Relaxed structures from a DFT study of Mo(NH2) adsorbed on Mo/N-terminated β-Mo2N(001)

They can include metastable forms and reference structures, such as a clean host or a free molecule. Learned potentials proposed many of the starting structures, and made any amorphous part.

A slab (H2Mo73N37), relaxed in rev-vdW-DF2 with the first 72 atoms held:
112
Lattice="12.0037 0 0 -3.0009 9.0027 0 0 0 27.5" pbc="T T F"
Mo 1.511 1.5 6
Mo 7.512 1.5 6
Mo -1.49 4.501 6
Mo 4.511 4.501 6
Mo 1.51 7.502 6
Mo 7.512 7.502 6
N 0.01 0 6.094
N 6.012 0 6.094
N 3.011 3.001 6.094
N 9.013 3.001 6.094
N 0.01 6.002 6.094
N 6.012 6.002 6.094
Mo 4.511 1.5 6.189
Mo 10.513 1.5 6.189
Mo 1.511 4.501 6.189
Mo 7.512 4.501 6.189
Mo -1.49 7.502 6.189
Mo 4.511 7.502 6.189
Mo 3.011 0 7.997
Mo 9.013 0 7.997
Mo 0.01 3.001 7.997
Mo 6.012 3.001 7.997
Mo 3.011 6.002 7.997
Mo 9.013 6.002 7.997
N 1.511 1.5 8.091
N 7.512 1.5 8.091
N -1.49 4.501 8.091
N 4.511 4.501 8.091
N 1.51 7.502 8.091
N 7.512 7.502 8.091
Mo 0.01 0 8.185
Mo 6.012 0 8.185
Mo 3.011 3.001 8.185
Mo 9.013 3.001 8.185
Mo 0.01 6.002 8.185
Mo 6.012 6.002 8.185
Mo 4.511 1.5 9.993
Mo 10.513 1.5 9.993
Mo 1.511 4.501 9.993
Mo 7.512 4.501 9.993
Mo -1.49 7.502 9.993
Mo 4.511 7.502 9.993
N 3.011 0 10.088
N 9.013 0 10.088
N 0.01 3.001 10.088
N 6.012 3.001 10.088
N 3.011 6.002 10.088
N 9.013 6.002 10.088
Mo 1.511 1.5 10.182
Mo 7.512 1.5 10.182
Mo -1.49 4.501 10.182
Mo 4.511 4.501 10.182
Mo 1.51 7.502 10.182
Mo 7.512 7.502 10.182
Mo 0.01 0 11.99
Mo 6.012 0 11.99
Mo 3.011 3.001 11.99
Mo 9.013 3.001 11.99
Mo 0.01 6.002 11.99
Mo 6.012 6.002 11.99
N 4.511 1.5 12.084
N 10.513 1.5 12.084
N 1.511 4.501 12.084
N 7.512 4.501 12.084
N -1.49 7.502 12.084
N 4.511 7.502 12.084
Mo 3.011 0 12.178
Mo 9.013 0 12.178
Mo 0.01 3.001 12.178
Mo 6.012 3.001 12.178
Mo 3.011 6.002 12.178
Mo 9.013 6.002 12.178
N 5.991 6.007 14.042
N 5.993 0.027 14.05
N 3.008 3.003 14.054
N 9.018 2.997 14.063
Mo -1.462 4.46 14.11
N 0.014 6 14.051
N -2.983 8.986 14.052
Mo 1.52 1.492 14.159
Mo 7.523 1.514 14.157
Mo 10.522 1.492 14.249
Mo 4.51 4.515 14.151
Mo 7.501 4.516 14.243
Mo -1.446 7.541 14.242
Mo 1.497 7.513 14.155
Mo 4.501 7.536 14.243
Mo 7.493 7.488 14.155
Mo 4.465 1.469 14.254
Mo 1.505 4.496 14.257
Mo 0.004 0.02 16.044
Mo 3.009 0 15.99
Mo 9.014 0 15.993
Mo 0.002 2.995 15.993
Mo 2.973 2.987 16.049
Mo 2.995 6.002 15.988
Mo 3.024 8.968 16.039
Mo 6.021 3.004 16.077
Mo 8.944 3.077 16.085
Mo 0.046 6.013 16.05
Mo 6.049 5.964 16.127
Mo 9.057 5.974 16.056
N 1.51 1.48 16.343
N 7.524 1.463 16.294
N -1.42 4.496 16.26
N 4.419 4.515 16.284
N 1.507 7.524 16.342
N 7.511 7.572 16.302
Mo 7.463 4.763 17.661
N 6.298 3.107 18.23
H 6.662 2.23 18.616
H 5.443 3.362 18.742

A slab (H2Mo73N37), relaxed in rev-vdW-DF2 with the first 72 atoms held:
112
Lattice="12.0037 0 0 -3.0009 9.0027 0 0 0 27.5" pbc="T T F"
Mo 1.511 1.5 6
Mo 7.512 1.5 6
Mo -1.49 4.501 6
Mo 4.511 4.501 6
Mo 1.51 7.502 6
Mo 7.512 7.502 6
N 0.01 0 6.094
N 6.012 0 6.094
N 3.011 3.001 6.094
N 9.013 3.001 6.094
N 0.01 6.002 6.094
N 6.012 6.002 6.094
Mo 4.511 1.5 6.189
Mo 10.513 1.5 6.189
Mo 1.511 4.501 6.189
Mo 7.512 4.501 6.189
Mo -1.49 7.502 6.189
Mo 4.511 7.502 6.189
Mo 3.011 0 7.997
Mo 9.013 0 7.997
Mo 0.01 3.001 7.997
Mo 6.012 3.001 7.997
Mo 3.011 6.002 7.997
Mo 9.013 6.002 7.997
N 1.511 1.5 8.091
N 7.512 1.5 8.091
N -1.49 4.501 8.091
N 4.511 4.501 8.091
N 1.51 7.502 8.091
N 7.512 7.502 8.091
Mo 0.01 0 8.185
Mo 6.012 0 8.185
Mo 3.011 3.001 8.185
Mo 9.013 3.001 8.185
Mo 0.01 6.002 8.185
Mo 6.012 6.002 8.185
Mo 4.511 1.5 9.993
Mo 10.513 1.5 9.993
Mo 1.511 4.501 9.993
Mo 7.512 4.501 9.993
Mo -1.49 7.502 9.993
Mo 4.511 7.502 9.993
N 3.011 0 10.088
N 9.013 0 10.088
N 0.01 3.001 10.088
N 6.012 3.001 10.088
N 3.011 6.002 10.088
N 9.013 6.002 10.088
Mo 1.511 1.5 10.182
Mo 7.512 1.5 10.182
Mo -1.49 4.501 10.182
Mo 4.511 4.501 10.182
Mo 1.51 7.502 10.182
Mo 7.512 7.502 10.182
Mo 0.01 0 11.99
Mo 6.012 0 11.99
Mo 3.011 3.001 11.99
Mo 9.013 3.001 11.99
Mo 0.01 6.002 11.99
Mo 6.012 6.002 11.99
N 4.511 1.5 12.084
N 10.513 1.5 12.084
N 1.511 4.501 12.084
N 7.512 4.501 12.084
N -1.49 7.502 12.084
N 4.511 7.502 12.084
Mo 3.011 0 12.178
Mo 9.013 0 12.178
Mo 0.01 3.001 12.178
Mo 6.012 3.001 12.178
Mo 3.011 6.002 12.178
Mo 9.013 6.002 12.178
N -0.002 0.017 14.047
N 6.013 0.002 14.047
N 0.012 6.004 14.03
N 3.014 2.993 14.055
N 9 3.025 14.063
N 6.009 6.005 14.059
Mo 1.548 7.448 14.057
Mo 1.479 1.518 14.152
Mo 7.503 1.509 14.166
Mo 4.586 1.57 14.226
Mo -1.482 4.545 14.189
Mo 4.527 4.483 14.157
Mo -1.536 7.454 14.232
Mo 7.526 7.499 14.155
Mo 10.514 1.539 14.251
Mo 1.504 4.491 14.266
Mo 7.486 4.489 14.261
Mo 4.497 7.492 14.258
Mo 6.058 0.021 16.048
Mo 9.015 0.017 15.977
Mo 0.01 2.995 16.008
Mo 6.012 2.999 15.993
Mo 3.024 5.994 15.971
Mo 3.005 3.018 16.053
Mo 9.014 2.983 16.055
Mo -0.101 6.042 16.147
Mo 5.981 6.008 16.054
Mo 9.06 6.093 16.053
Mo 8.977 8.906 16.096
Mo 0.016 8.953 16.084
N 1.589 7.469 16.187
N 1.482 1.537 16.303
N 4.526 4.476 16.341
N 10.475 4.473 16.335
N 7.436 7.488 16.321
N 7.519 1.514 16.353
Mo -1.198 8.11 17.807
N -0.258 6.31 18.297
H -0.774 5.564 18.776
H 0.638 6.451 18.784

A slab (H2Mo73N37), relaxed in rev-vdW-DF2 with the first 72 atoms held:
112
Lattice="12.0037 0 0 -3.0009 9.0027 0 0 0 27.5" pbc="T T F"
Mo 1.511 1.5 6
Mo 7.512 1.5 6
Mo -1.49 4.501 6
Mo 4.511 4.501 6
Mo 1.51 7.502 6
Mo 7.512 7.502 6
N 0.01 0 6.094
N 6.012 0 6.094
N 3.011 3.001 6.094
N 9.013 3.001 6.094
N 0.01 6.002 6.094
N 6.012 6.002 6.094
Mo 4.511 1.5 6.189
Mo 10.513 1.5 6.189
Mo 1.511 4.501 6.189
Mo 7.512 4.501 6.189
Mo -1.49 7.502 6.189
Mo 4.511 7.502 6.189
Mo 3.011 0 7.997
Mo 9.013 0 7.997
Mo 0.01 3.001 7.997
Mo 6.012 3.001 7.997
Mo 3.011 6.002 7.997
Mo 9.013 6.002 7.997
N 1.511 1.5 8.091
N 7.512 1.5 8.091
N -1.49 4.501 8.091
N 4.511 4.501 8.091
N 1.51 7.502 8.091
N 7.512 7.502 8.091
Mo 0.01 0 8.185
Mo 6.012 0 8.185
Mo 3.011 3.001 8.185
Mo 9.013 3.001 8.185
Mo 0.01 6.002 8.185
Mo 6.012 6.002 8.185
Mo 4.511 1.5 9.993
Mo 10.513 1.5 9.993
Mo 1.511 4.501 9.993
Mo 7.512 4.501 9.993
Mo -1.49 7.502 9.993
Mo 4.511 7.502 9.993
N 3.011 0 10.088
N 9.013 0 10.088
N 0.01 3.001 10.088
N 6.012 3.001 10.088
N 3.011 6.002 10.088
N 9.013 6.002 10.088
Mo 1.511 1.5 10.182
Mo 7.512 1.5 10.182
Mo -1.49 4.501 10.182
Mo 4.511 4.501 10.182
Mo 1.51 7.502 10.182
Mo 7.512 7.502 10.182
Mo 0.01 0 11.99
Mo 6.012 0 11.99
Mo 3.011 3.001 11.99
Mo 9.013 3.001 11.99
Mo 0.01 6.002 11.99
Mo 6.012 6.002 11.99
N 4.511 1.5 12.084
N 10.513 1.5 12.084
N 1.511 4.501 12.084
N 7.512 4.501 12.084
N -1.49 7.502 12.084
N 4.511 7.502 12.084
Mo 3.011 0 12.178
Mo 9.013 0 12.178
Mo 0.01 3.001 12.178
Mo 6.012 3.001 12.178
Mo 3.011 6.002 12.178
Mo 9.013 6.002 12.178
N 11.994 0.012 14.044
N 3.025 2.995 14.02
Mo 1.566 1.474 14.059
N 9.003 3.006 14.058
N 0.029 5.991 14.082
N 6.002 5.999 14.071
N 3.02 8.992 14.058
Mo 10.421 1.413 14.211
Mo 4.538 1.515 14.248
Mo 7.528 1.497 14.165
Mo -1.469 4.515 14.163
Mo 4.496 4.478 14.176
Mo -1.533 7.51 14.204
Mo 1.552 7.459 14.166
Mo 7.506 7.493 14.168
Mo 1.538 4.501 14.302
Mo 7.491 4.492 14.264
Mo 4.521 7.517 14.271
Mo 3.028 0.036 15.952
Mo 9.028 0.008 16
Mo -0.053 2.818 15.998
Mo 6.033 3.005 15.998
Mo 9.044 5.97 15.993
Mo 9.006 8.906 16.042
Mo 6.018 0.063 16.051
Mo 9.03 3.042 16.055
Mo 2.975 3.124 16.137
Mo 2.979 6.018 16.065
Mo 6.011 6.029 16.068
Mo -0.031 6.319 16.103
N 1.529 1.405 16.195
N 7.557 1.526 16.336
N -1.411 4.535 16.293
N 4.555 4.519 16.316
N 7.508 7.469 16.345
N 1.589 7.616 16.364
Mo 0.952 4.336 17.404
N 2.61 3.372 18.277
H 2.383 2.498 18.766
H 3.347 3.858 18.796

A slab (H2Mo73N37), relaxed in rev-vdW-DF2 with the first 72 atoms held:
112
Lattice="12.0037 0 0 -3.0009 9.0027 0 0 0 27.5" pbc="T T F"
Mo 1.511 1.5 6
Mo 7.512 1.5 6
Mo -1.49 4.501 6
Mo 4.511 4.501 6
Mo 1.51 7.502 6
Mo 7.512 7.502 6
N 0.01 0 6.094
N 6.012 0 6.094
N 3.011 3.001 6.094
N 9.013 3.001 6.094
N 0.01 6.002 6.094
N 6.012 6.002 6.094
Mo 4.511 1.5 6.189
Mo 10.513 1.5 6.189
Mo 1.511 4.501 6.189
Mo 7.512 4.501 6.189
Mo -1.49 7.502 6.189
Mo 4.511 7.502 6.189
Mo 3.011 0 7.997
Mo 9.013 0 7.997
Mo 0.01 3.001 7.997
Mo 6.012 3.001 7.997
Mo 3.011 6.002 7.997
Mo 9.013 6.002 7.997
N 1.511 1.5 8.091
N 7.512 1.5 8.091
N -1.49 4.501 8.091
N 4.511 4.501 8.091
N 1.51 7.502 8.091
N 7.512 7.502 8.091
Mo 0.01 0 8.185
Mo 6.012 0 8.185
Mo 3.011 3.001 8.185
Mo 9.013 3.001 8.185
Mo 0.01 6.002 8.185
Mo 6.012 6.002 8.185
Mo 4.511 1.5 9.993
Mo 10.513 1.5 9.993
Mo 1.511 4.501 9.993
Mo 7.512 4.501 9.993
Mo -1.49 7.502 9.993
Mo 4.511 7.502 9.993
N 3.011 0 10.088
N 9.013 0 10.088
N 0.01 3.001 10.088
N 6.012 3.001 10.088
N 3.011 6.002 10.088
N 9.013 6.002 10.088
Mo 1.511 1.5 10.182
Mo 7.512 1.5 10.182
Mo -1.49 4.501 10.182
Mo 4.511 4.501 10.182
Mo 1.51 7.502 10.182
Mo 7.512 7.502 10.182
Mo 0.01 0 11.99
Mo 6.012 0 11.99
Mo 3.011 3.001 11.99
Mo 9.013 3.001 11.99
Mo 0.01 6.002 11.99
Mo 6.012 6.002 11.99
N 4.511 1.5 12.084
N 10.513 1.5 12.084
N 1.511 4.501 12.084
N 7.512 4.501 12.084
N -1.49 7.502 12.084
N 4.511 7.502 12.084
Mo 3.011 0 12.178
Mo 9.013 0 12.178
Mo 0.01 3.001 12.178
Mo 6.012 3.001 12.178
Mo 3.011 6.002 12.178
Mo 9.013 6.002 12.178
Mo 7.504 1.487 14.144
N 2.997 3.018 14.051
N 9.027 2.983 14.051
Mo 4.52 4.515 14.143
N 0.011 6.004 14.056
N 6.012 6.003 14.053
Mo 1.512 7.516 14.139
Mo 7.511 7.488 14.139
N -2.992 9 14.056
N 3.011 9 14.053
Mo 1.492 1.514 14.163
Mo 4.5 1.522 14.242
Mo 10.557 1.535 14.246
Mo -1.473 4.488 14.162
Mo 1.467 4.468 14.246
Mo 7.524 4.48 14.242
Mo -1.491 7.502 14.257
Mo 4.511 7.502 14.281
Mo 2.988 0.008 15.979
Mo 0.01 3.001 15.994
Mo 3.021 2.963 16.046
Mo 6.011 3.001 15.982
Mo 9.003 3.039 16.046
Mo 9.036 5.994 15.979
Mo 0.04 -0.001 16.053
Mo 6.009 0.009 16.091
Mo -0.02 6.003 16.053
Mo 3.041 6.042 16.096
Mo 6.014 5.992 16.09
Mo 5.981 8.962 16.097
N 1.497 1.516 16.348
N 7.519 1.569 16.279
N 4.504 4.434 16.279
N -1.477 4.486 16.348
N 1.428 7.523 16.266
N 7.595 7.481 16.265
Mo 4.513 7.505 17.593
N 4.513 7.509 19.554
H 3.926 6.913 20.14
H 5.097 8.106 20.142

A slab (H2Mo73N37), relaxed in rev-vdW-DF2 with the first 72 atoms held:
112
Lattice="12.0037 0 0 -3.0009 9.0027 0 0 0 27.5" pbc="T T F"
Mo 1.511 1.5 6
Mo 7.512 1.5 6
Mo -1.49 4.501 6
Mo 4.511 4.501 6
Mo 1.51 7.502 6
Mo 7.512 7.502 6
N 0.01 0 6.094
N 6.012 0 6.094
N 3.011 3.001 6.094
N 9.013 3.001 6.094
N 0.01 6.002 6.094
N 6.012 6.002 6.094
Mo 4.511 1.5 6.189
Mo 10.513 1.5 6.189
Mo 1.511 4.501 6.189
Mo 7.512 4.501 6.189
Mo -1.49 7.502 6.189
Mo 4.511 7.502 6.189
Mo 3.011 0 7.997
Mo 9.013 0 7.997
Mo 0.01 3.001 7.997
Mo 6.012 3.001 7.997
Mo 3.011 6.002 7.997
Mo 9.013 6.002 7.997
N 1.511 1.5 8.091
N 7.512 1.5 8.091
N -1.49 4.501 8.091
N 4.511 4.501 8.091
N 1.51 7.502 8.091
N 7.512 7.502 8.091
Mo 0.01 0 8.185
Mo 6.012 0 8.185
Mo 3.011 3.001 8.185
Mo 9.013 3.001 8.185
Mo 0.01 6.002 8.185
Mo 6.012 6.002 8.185
Mo 4.511 1.5 9.993
Mo 10.513 1.5 9.993
Mo 1.511 4.501 9.993
Mo 7.512 4.501 9.993
Mo -1.49 7.502 9.993
Mo 4.511 7.502 9.993
N 3.011 0 10.088
N 9.013 0 10.088
N 0.01 3.001 10.088
N 6.012 3.001 10.088
N 3.011 6.002 10.088
N 9.013 6.002 10.088
Mo 1.511 1.5 10.182
Mo 7.512 1.5 10.182
Mo -1.49 4.501 10.182
Mo 4.511 4.501 10.182
Mo 1.51 7.502 10.182
Mo 7.512 7.502 10.182
Mo 0.01 0 11.99
Mo 6.012 0 11.99
Mo 3.011 3.001 11.99
Mo 9.013 3.001 11.99
Mo 0.01 6.002 11.99
Mo 6.012 6.002 11.99
N 4.511 1.5 12.084
N 10.513 1.5 12.084
N 1.511 4.501 12.084
N 7.512 4.501 12.084
N -1.49 7.502 12.084
N 4.511 7.502 12.084
Mo 3.011 0 12.178
Mo 9.013 0 12.178
Mo 0.01 3.001 12.178
Mo 6.012 3.001 12.178
Mo 3.011 6.002 12.178
Mo 9.013 6.002 12.178
N 3 3.002 14.044
N 6.001 6.014 14.023
N 6 0.013 14.056
N 9.009 3.011 14.08
Mo 4.468 4.578 14.074
N 0.011 5.998 14.057
N -2.976 8.967 14.064
Mo 4.42 1.416 14.209
Mo 10.515 1.415 14.223
Mo 1.513 1.486 14.156
Mo 7.532 1.526 14.172
Mo 1.547 4.534 14.24
Mo 10.479 4.534 14.16
Mo 1.496 7.526 14.157
Mo 7.488 7.471 14.177
Mo 7.513 4.522 14.304
Mo -1.474 7.497 14.267
Mo 4.497 7.516 14.257
Mo 3.008 0.004 15.996
Mo 9.004 0.038 16.009
Mo 0.042 2.996 15.968
Mo 2.958 2.979 16.039
Mo 5.83 2.952 15.992
Mo 2.994 6.022 15.977
Mo 0.032 0.005 16.062
Mo 6.065 0.021 16.05
Mo 9.33 2.959 16.101
Mo 0.077 6.01 16.053
Mo 6.132 5.959 16.141
Mo 9.029 5.96 16.066
N 4.408 4.548 16.208
N 1.503 1.488 16.344
N 7.55 1.586 16.307
N -1.36 4.563 16.341
N 7.529 7.546 16.31
N 1.528 7.569 16.335
Mo 7.351 3.937 17.415
N 6.402 5.607 18.28
H 5.534 5.381 18.779
H 6.89 6.348 18.791
